Relaxed structures from a DFT study of these cases:
- a 2-atom Al cluster on bare ZrN(100)
- a single Al adatom on bare ZrN(100)
- a 3-atom Al cluster on bare ZrN(100)
- a 4-atom Al cluster on bare ZrN(100)
- a 5-atom Al cluster on bare ZrN(100)
- a 6-atom Al cluster on bare ZrN(100)

They can include metastable forms and reference structures, such as a clean host or a free molecule. Learned potentials proposed many of the starting structures, and made any amorphous part.

A slab (Al6N52Zr52), relaxed in PBEsol with the first 52 atoms held:
110
Lattice="11.6696 0 0 0 11.6696 0 0 0 25.4" pbc="T T F"
N 0 0 2
Zr 2.244 0.449 2
N 4.488 0.898 2
Zr 6.732 1.346 2
N 8.977 1.795 2
Zr 11.221 2.244 2
N 1.795 2.693 2
Zr 4.04 3.142 2
N 6.284 3.591 2
Zr 8.528 4.04 2
N 10.772 4.488 2
Zr 1.346 4.937 2
N 3.591 5.386 2
Zr 5.835 5.835 2
N 8.079 6.284 2
Zr 10.323 6.732 2
N 0.898 7.181 2
Zr 3.142 7.63 2
N 5.386 8.079 2
Zr 7.63 8.528 2
N 9.874 8.977 2
Zr 0.449 9.425 2
N 2.693 9.874 2
Zr 4.937 10.323 2
N 7.181 10.772 2
Zr 9.425 11.221 2
Zr 0 0 4.289
N 2.244 0.449 4.289
Zr 4.488 0.898 4.289
N 6.732 1.346 4.289
Zr 8.977 1.795 4.289
N 11.221 2.244 4.289
Zr 1.795 2.693 4.289
N 4.04 3.142 4.289
Zr 6.284 3.591 4.289
N 8.528 4.04 4.289
Zr 10.772 4.488 4.289
N 1.346 4.937 4.289
Zr 3.591 5.386 4.289
N 5.835 5.835 4.289
Zr 8.079 6.284 4.289
N 10.323 6.732 4.289
Zr 0.898 7.181 4.289
N 3.142 7.63 4.289
Zr 5.386 8.079 4.289
N 7.63 8.528 4.289
Zr 9.874 8.977 4.289
N 0.449 9.425 4.289
Zr 2.693 9.874 4.289
N 4.937 10.323 4.289
Zr 7.181 10.772 4.289
N 9.425 11.221 4.289
Zr 11.228 2.234 6.541
Zr 8.52 4.05 6.541
Zr 3.128 7.612 6.548
Zr 4.95 10.341 6.548
Zr 2.249 0.45 6.572
N 4.489 0.904 6.618
Zr 6.725 1.353 6.556
N 8.976 1.8 6.584
N 1.798 2.685 6.621
Zr 4.04 3.142 6.555
N 6.282 3.599 6.621
N 10.772 4.484 6.584
Zr 1.354 4.93 6.556
N 3.59 5.379 6.618
Zr 5.83 5.834 6.573
N 8.081 6.286 6.609
Zr 10.324 6.743 6.554
N 0.893 7.176 6.615
N 5.393 8.08 6.554
Zr 7.649 8.535 6.586
N 9.874 8.977 6.644
Zr 0.43 9.419 6.586
N 2.686 9.873 6.554
N 7.186 10.777 6.615
Zr 9.424 11.21 6.554
N 11.668 11.667 6.61
Zr 8.967 1.819 8.727
Zr 10.782 4.465 8.727
N 3.138 7.617 8.739
N 4.941 10.336 8.739
Zr 11.602 0.036 8.811
N 2.242 0.421 8.752
Zr 4.531 0.943 8.836
N 11.197 2.244 8.844
Zr 1.79 2.695 8.818
N 4.04 3.142 8.832
Zr 6.289 3.589 8.818
N 8.552 4.04 8.844
Zr 3.548 5.341 8.836
N 5.837 5.863 8.752
Zr 8.146 6.248 8.81
N 10.333 6.695 8.841
Zr 0.872 7.116 8.835
Zr 5.372 8.093 8.756
N 7.61 8.521 8.764
N 0.469 9.432 8.764
Zr 2.707 9.86 8.756
Zr 7.207 10.837 8.835
N 9.416 11.258 8.841
N 6.754 1.404 8.874
N 1.325 4.88 8.874
Zr 9.874 8.977 8.922
Al 2.26 0.309 10.737
Al 5.819 5.974 10.738
Al 3.193 7.712 10.725
Al 7.487 8.494 10.746
Al 0.592 9.459 10.746
Al 4.885 10.242 10.725

A slab (Al6N52Zr52), relaxed in RPBE with the first 52 atoms held:
110
Lattice="11.6696 0 0 0 11.6696 0 0 0 25.4" pbc="T T F"
N 0 0 2
Zr 2.244 0.449 2
N 4.488 0.898 2
Zr 6.732 1.346 2
N 8.977 1.795 2
Zr 11.221 2.244 2
N 1.795 2.693 2
Zr 4.04 3.142 2
N 6.284 3.591 2
Zr 8.528 4.04 2
N 10.772 4.488 2
Zr 1.346 4.937 2
N 3.591 5.386 2
Zr 5.835 5.835 2
N 8.079 6.284 2
Zr 10.323 6.732 2
N 0.898 7.181 2
Zr 3.142 7.63 2
N 5.386 8.079 2
Zr 7.63 8.528 2
N 9.874 8.977 2
Zr 0.449 9.425 2
N 2.693 9.874 2
Zr 4.937 10.323 2
N 7.181 10.772 2
Zr 9.425 11.221 2
Zr 0 0 4.289
N 2.244 0.449 4.289
Zr 4.488 0.898 4.289
N 6.732 1.346 4.289
Zr 8.977 1.795 4.289
N 11.221 2.244 4.289
Zr 1.795 2.693 4.289
N 4.04 3.142 4.289
Zr 6.284 3.591 4.289
N 8.528 4.04 4.289
Zr 10.772 4.488 4.289
N 1.346 4.937 4.289
Zr 3.591 5.386 4.289
N 5.835 5.835 4.289
Zr 8.079 6.284 4.289
N 10.323 6.732 4.289
Zr 0.898 7.181 4.289
N 3.142 7.63 4.289
Zr 5.386 8.079 4.289
N 7.63 8.528 4.289
Zr 9.874 8.977 4.289
N 0.449 9.425 4.289
Zr 2.693 9.874 4.289
N 4.937 10.323 4.289
Zr 7.181 10.772 4.289
N 9.425 11.221 4.289
Zr 2.239 0.441 6.632
N 4.495 0.897 6.642
Zr 11.211 2.248 6.646
N 1.797 2.691 6.635
Zr 4.051 3.14 6.632
Zr 8.531 4.031 6.606
Zr 1.353 4.935 6.647
Zr 5.825 5.833 6.604
N 8.079 6.288 6.632
Zr 10.33 6.727 6.599
Zr 3.132 7.626 6.619
N 5.38 8.081 6.633
Zr 7.627 8.542 6.598
N 9.872 8.982 6.64
Zr 0.448 9.421 6.61
Zr 4.929 10.321 6.593
Zr 9.425 11.239 6.608
N 11.666 0.002 6.672
Zr 6.744 1.35 6.664
N 8.979 1.8 6.706
N 6.287 3.59 6.667
N 10.776 4.488 6.658
N 3.592 5.382 6.694
N 0.897 7.174 6.688
N 2.687 9.869 6.685
N 7.18 10.78 6.684
Zr 8.062 6.32 8.816
Zr 5.387 8.09 8.825
Zr 9.862 8.96 8.827
N 2.232 0.46 8.868
Zr 4.508 0.768 8.907
N 6.718 1.363 8.853
N 11.267 2.253 8.87
Zr 1.822 2.698 8.933
N 4.053 3.126 8.88
Zr 6.333 3.652 8.934
N 8.518 4.089 8.936
Zr 10.688 4.542 8.917
N 1.363 4.913 8.869
N 10.284 6.751 8.944
Zr 0.877 7.197 8.941
Zr 2.676 9.831 8.936
N 4.939 10.276 8.912
Zr 7.199 10.744 8.93
N 9.422 11.2 8.934
Zr 11.628 11.608 8.931
Zr 3.633 5.447 8.955
N 5.848 5.867 8.975
N 3.149 7.638 8.992
N 7.626 8.539 9.006
N 0.416 9.392 8.979
Zr 8.983 1.807 9.066
Al 2.223 0.483 10.941
Al 6.642 1.36 10.884
Al 11.32 2.314 10.936
Al 4.189 2.912 10.915
Al 1.206 4.911 10.921
Al 1.975 2.816 12.4

A slab (Al6N52Zr52), relaxed in PBEsol with the first 52 atoms held:
110
Lattice="11.6696 0 0 0 11.6696 0 0 0 25.4" pbc="T T F"
N 0 0 2
Zr 2.244 0.449 2
N 4.488 0.898 2
Zr 6.732 1.346 2
N 8.977 1.795 2
Zr 11.221 2.244 2
N 1.795 2.693 2
Zr 4.04 3.142 2
N 6.284 3.591 2
Zr 8.528 4.04 2
N 10.772 4.488 2
Zr 1.346 4.937 2
N 3.591 5.386 2
Zr 5.835 5.835 2
N 8.079 6.284 2
Zr 10.323 6.732 2
N 0.898 7.181 2
Zr 3.142 7.63 2
N 5.386 8.079 2
Zr 7.63 8.528 2
N 9.874 8.977 2
Zr 0.449 9.425 2
N 2.693 9.874 2
Zr 4.937 10.323 2
N 7.181 10.772 2
Zr 9.425 11.221 2
Zr 0 0 4.289
N 2.244 0.449 4.289
Zr 4.488 0.898 4.289
N 6.732 1.346 4.289
Zr 8.977 1.795 4.289
N 11.221 2.244 4.289
Zr 1.795 2.693 4.289
N 4.04 3.142 4.289
Zr 6.284 3.591 4.289
N 8.528 4.04 4.289
Zr 10.772 4.488 4.289
N 1.346 4.937 4.289
Zr 3.591 5.386 4.289
N 5.835 5.835 4.289
Zr 8.079 6.284 4.289
N 10.323 6.732 4.289
Zr 0.898 7.181 4.289
N 3.142 7.63 4.289
Zr 5.386 8.079 4.289
N 7.63 8.528 4.289
Zr 9.874 8.977 4.289
N 0.449 9.425 4.289
Zr 2.693 9.874 4.289
N 4.937 10.323 4.289
Zr 7.181 10.772 4.289
N 9.425 11.221 4.289
Zr 8.532 4.031 6.548
Zr 5.825 5.832 6.545
Zr 10.331 6.727 6.541
Zr 7.628 8.543 6.538
Zr 0.448 9.422 6.55
Zr 4.929 10.321 6.538
N 11.665 0.002 6.606
Zr 2.24 0.441 6.573
N 4.495 0.896 6.577
Zr 6.742 1.35 6.601
N 8.978 1.8 6.636
Zr 11.211 2.248 6.586
N 1.797 2.69 6.567
Zr 4.052 3.14 6.573
N 6.288 3.59 6.599
N 10.775 4.489 6.595
Zr 1.353 4.935 6.586
N 3.593 5.384 6.625
N 8.079 6.29 6.578
N 0.897 7.176 6.62
Zr 3.132 7.625 6.557
N 5.382 8.08 6.579
N 9.871 8.981 6.586
N 2.687 9.867 6.618
N 7.18 10.779 6.618
Zr 9.424 11.241 6.551
Zr 8.065 6.317 8.721
Zr 5.385 8.091 8.728
Zr 9.864 8.963 8.73
N 2.232 0.46 8.773
Zr 4.508 0.768 8.791
N 6.714 1.366 8.762
N 11.269 2.253 8.776
Zr 1.823 2.699 8.808
N 4.056 3.127 8.781
Zr 6.335 3.657 8.813
N 8.518 4.093 8.834
Zr 10.687 4.543 8.803
N 1.361 4.914 8.773
Zr 3.633 5.446 8.834
N 10.284 6.753 8.836
Zr 0.879 7.2 8.82
Zr 2.679 9.83 8.817
N 4.94 10.276 8.816
Zr 7.198 10.745 8.813
N 9.423 11.196 8.832
Zr 11.627 11.607 8.813
Zr 8.981 1.808 8.919
N 5.848 5.871 8.859
N 3.149 7.638 8.874
N 7.627 8.538 8.876
N 0.418 9.392 8.863
Al 6.639 1.372 10.733
Al 2.219 0.497 10.779
Al 11.327 2.312 10.777
Al 4.178 2.916 10.757
Al 1.222 4.895 10.761
Al 1.965 2.806 12.213
